Rb2IrBr5 (P4/mmm)

Rb2IrBr5 was modelled from Cs2RhCl5 (P4/mmm; itself a constructed crystal) by replacing Cl by Br, then replacing Rh by Ir, then replacing Cs by Rb.

How was it computed?
VASP relaxed the cell in r2SCAN, with PBE PAW potentials (Br, Rb_sv, Ir), a 450 eV cutoff, Gaussian smearing of 0.1 eV. A copy was also relaxed with PBEsol (VASP) and the machine-learned potential MACE-MPA-0.

Computing times, on virtual CPUs of a shared Intel Xeon server
Method | k-points | One run
r2SCAN (VASP) | 5×5×8 | 3 min on 2 CPUs
PBEsol (VASP) | 5×5×8 | 2.6 min on 1 CPU
HSE12s (VASP) | 3×3×4 | 5.9 min on 16 CPUs
MACE-MPA-0 | n/a | under 1 s on 1 CPU
One run is the wall time to compute the 8-atom cell from scratch, at fixed geometry with those k-points, plus any analysis of its bands, orbitals and charges, which differs between methods.

A machine-learned potential finds that this structure, once disturbed, distorts and gains at least 30 meV per atom. The formation energy's elemental references include the Br2 molecule. The density of states is a broadened average over interpolated bands, and can be 20% or more from the value at the Fermi level itself. A review of the runs doubts the density of states from r2SCAN (VASP), as a missing or small moment may come from starting with too little spin, or none.

Where are the atoms?
The crystal is tetragonal (P4/mmm). Its primitive cell in POSCAR format:
Rb2IrBr5
1.0
7.394 0 0
0 7.394 0
0 0 5.1078
Br Ir Rb
5 1 2
Direct
0 0 0.5
0.2393 0.2393 0
0.7607 0.7607 0
0.7607 0.2393 0
0.2393 0.7607 0
0 0 0
0 0.5 0.5
0.5 0 0.5

What is known of its stability?
At 0 K, MACE-MPA-0 finds it unstable, with imaginary vibration at the zone centre (down to 40i cm⁻¹).

What does the calculation predict?
Property | r2SCAN | PBEsol | MACE-MPA-0
Formation energy (eV/atom) | −1.264 | −1.106 | −1.143
Volume per atom (Å³) | 34.91 | 33.54 | 37.04
Bulk modulus (GPa) | n/a | n/a | 9
Density of states at E_F (states/eV per atom) | 0.67 | 0.77 | n/a

It has no band gap in r2SCAN, and the states at the Fermi level are mainly Ir d and Br p. Local-orbital LDA in the program SIESTA disagrees on the volume per atom, giving 30.79 Å³. r2SCAN-L in the program VASP has no result, as it failed a test of convergence. The hybrid HSE06 in the program VASP has no result, as it failed a test of convergence.